Relaxed surfaces of ThMg2S4 (Pnma)

Miller indices refer to the conventional cell with roughly a = 11.2 Å, b = 3.9 Å, c = 13.2 Å. A slab's termination, or an adsorbate's site, needn't be the most stable one. Unless it was free, the lattice is the bulk crystal's, which may come from another functional.

A (001) slab (8 Mg, 16 S and 4 Th atoms), relaxed in r2SCAN:
28
Lattice="3.8503 0 0 0 11.3416 0 0 0 27.8506" pbc="T T F"
S 0.963 7.028 7.815
S 0.963 10.361 8.186
Mg 2.888 0.593 8.897
Mg 0.963 4.912 8.999
Th 2.888 8.438 9.248
S 0.963 2.419 9.504
S 2.888 5.285 10.297
S 2.888 11.136 11.136
S 0.963 8.091 11.449
Th 2.888 2.729 11.802
Mg 2.888 6.507 12.436
Mg 0.963 10.424 12.515
S 0.963 4.598 12.941
S 0.963 1.455 13.47
S 2.888 9.886 14.381
S 2.888 6.744 14.909
Mg 2.888 0.917 15.335
Mg 0.963 4.835 15.414
Th 0.963 8.612 16.049
S 2.888 3.251 16.402
S 0.963 0.206 16.714
S 0.963 6.056 17.554
S 2.888 8.923 18.347
Th 0.963 2.904 18.602
Mg 2.888 6.43 18.852
Mg 0.963 10.749 18.954
S 2.888 0.981 19.664
S 2.888 4.314 20.035

A (100) slab (8 Mg, 16 S and 4 Th atoms), relaxed in r2SCAN:
28
Lattice="3.8503 0 0 0 13.1974 0 0 0 26.3081" pbc="T T F"
S 0.963 2.558 7.716
S 2.888 5.495 8.195
Mg 2.888 1.246 8.446
S 0.963 12.437 8.74
Mg 2.888 7.485 9.472
S 0.963 9.003 9.636
Th 0.963 4.268 9.767
Th 2.888 11.161 10.308
S 2.888 2.293 10.779
S 2.888 6.108 11.54
S 0.963 12.268 12.095
Mg 0.963 7.936 12.335
Mg 0.963 1.584 12.405
S 2.888 9.465 12.635
S 0.963 3.732 13.673
Mg 2.888 11.613 13.904
Mg 2.888 5.261 13.973
S 2.888 0.93 14.213
S 0.963 7.089 14.768
S 0.963 10.904 15.529
Th 0.963 2.036 16
Th 2.888 8.929 16.541
S 2.888 4.195 16.672
Mg 0.963 5.712 16.836
S 2.888 0.761 17.568
Mg 0.963 11.952 17.862
S 0.963 7.703 18.113
S 2.888 10.64 18.592

A (101) slab (16 Mg, 32 S and 8 Th atoms), relaxed in r2SCAN with the first 36 atoms held:
56
Lattice="3.8503 0 0 0 17.4013 0 0 0 34.7501" pbc="T T F"
Th 2.888 6.488 12.248
Mg 2.888 2.898 12.635
S 2.888 15.373 12.819
S 0.963 8.568 12.902
S 2.888 11.45 13.247
S 0.963 4.646 13.33
Mg 0.963 17.12 13.514
Th 0.963 13.53 13.9
S 2.888 1.262 14.525
Mg 2.888 9.335 14.58
S 2.888 6.963 15.261
Mg 0.963 5.474 15.764
S 0.963 16.09 15.757
S 2.888 13.137 15.972
S 0.963 9.76 16.412
S 2.888 3.703 16.602
Th 0.963 1.595 16.68
Mg 2.888 15.369 17.153
Mg 0.963 12.042 17.597
S 0.963 6.306 18.148
Th 2.888 8.414 18.071
S 2.888 0.249 18.338
S 0.963 14.274 18.778
Mg 2.888 4.535 18.986
S 2.888 11.321 18.993
S 0.963 3.046 19.489
Mg 0.963 0.674 20.17
S 0.963 8.747 20.225
Th 2.888 13.88 20.85
Mg 2.888 10.29 21.236
S 2.888 5.364 21.42
S 0.963 15.96 21.503
S 2.888 1.441 21.848
S 0.963 12.038 21.932
Mg 0.963 7.111 22.116
Th 0.963 3.521 22.502
S 0.963 2.233 7.994
Mg 0.963 4.432 9.268
S 0.963 16.185 9.341
Th 2.888 0.954 9.51
S 0.963 6.747 10.217
Mg 2.888 14.604 10.392
S 2.888 3.86 10.462
S 0.963 13.012 10.886
S 0.963 1.296 11.653
Mg 0.963 10.775 11.789
Mg 2.888 16.635 22.961
S 2.888 8.714 23.097
S 2.888 14.399 23.864
S 0.963 6.149 24.288
Mg 0.963 12.806 24.358
S 2.888 3.263 24.533
Th 0.963 9.055 25.24
S 2.888 11.225 25.409
Mg 2.888 5.577 25.482
S 2.888 7.777 26.756

A (111) slab (24 Mg, 48 S and 12 Th atoms), relaxed in r2SCAN:
84
Lattice="11.9774 0 0 1.2377 13.6918 0 0 0 26.1926" pbc="T T F"
S 4.117 12.04 7.673
S 7.583 7.772 8.127
S 6.65 1.164 8.156
S 1.201 9.112 8.413
S 0.86 2.382 8.523
Mg 2.482 13.651 8.546
S 11.104 6.066 8.793
Mg 8.733 0.12 8.939
Th 5.876 5.96 9.019
Th 6.235 13.002 9.15
S 8.075 4.386 9.201
Mg 3.36 10.115 9.211
S 12.26 12.845 9.207
S 8.922 11.709 9.459
Mg 7.742 9.623 9.569
Mg 1.179 6.984 9.781
S 4.486 3.72 9.989
Th 10.963 3.673 9.955
Mg 9.069 6.614 10.018
S 3.666 7.241 10.117
Th 11.642 10.328 10.193
Mg 6.716 2.555 10.399
S 5.672 10.472 10.483
S 2.6 0.109 10.649
Mg 2.234 2.55 10.671
S 8.909 1.485 10.973
S 1.387 4.83 11.187
S 9.221 8.787 11.276
S 2.34 10.798 11.331
S 6.539 6.717 11.585
S 5.592 0.316 11.675
Mg 1.339 13.064 11.725
S 12.199 8.124 12.013
S 11.94 1.823 12.133
Mg 8.987 12.899 12.183
S 9.878 5.099 12.273
Th 4.105 5.282 12.33
Mg 6.776 9.041 12.609
S 11.189 11.808 12.638
Th 4.899 12.124 12.71
S 6.686 3.519 12.788
Mg 2.301 8.971 13.035
Mg 12.151 5.692 13.157
S 7.766 11.144 13.405
Th 9.554 2.539 13.482
S 3.264 2.854 13.555
Mg 7.677 5.622 13.584
Th 10.348 9.38 13.862
S 4.575 9.564 13.919
Mg 5.466 1.763 14.009
S 2.513 12.84 14.06
S 2.254 6.539 14.18
S 7.623 0.655 14.518
Mg 1.136 1.599 14.468
S 7.913 7.946 14.607
S 12.113 3.864 14.861
S 5.232 5.876 14.917
S 1.088 9.833 15.005
S 5.544 13.178 15.22
S 10.615 0.862 15.543
Mg 12.219 12.112 15.521
S 8.781 4.191 15.71
Mg 7.737 12.107 15.794
Th 2.811 4.335 16
S 10.787 7.421 16.076
Mg 5.384 8.049 16.175
S 9.967 10.943 16.204
Th 3.49 10.99 16.238
Mg 1.296 7.679 16.412
Mg 6.711 5.04 16.624
S 5.531 2.954 16.734
Th 8.218 1.661 17.043
S 2.193 1.817 16.986
Mg 11.092 4.548 16.982
S 6.378 10.277 16.992
Th 8.577 8.702 17.174
Mg 4.482 0.85 17.254
S 3.349 8.597 17.399
Mg 11.971 1.011 17.647
S 1.616 12.28 17.67
S 1.275 5.551 17.78
S 7.803 13.499 18.037
S 6.87 6.89 18.065
S 10.336 2.623 18.52
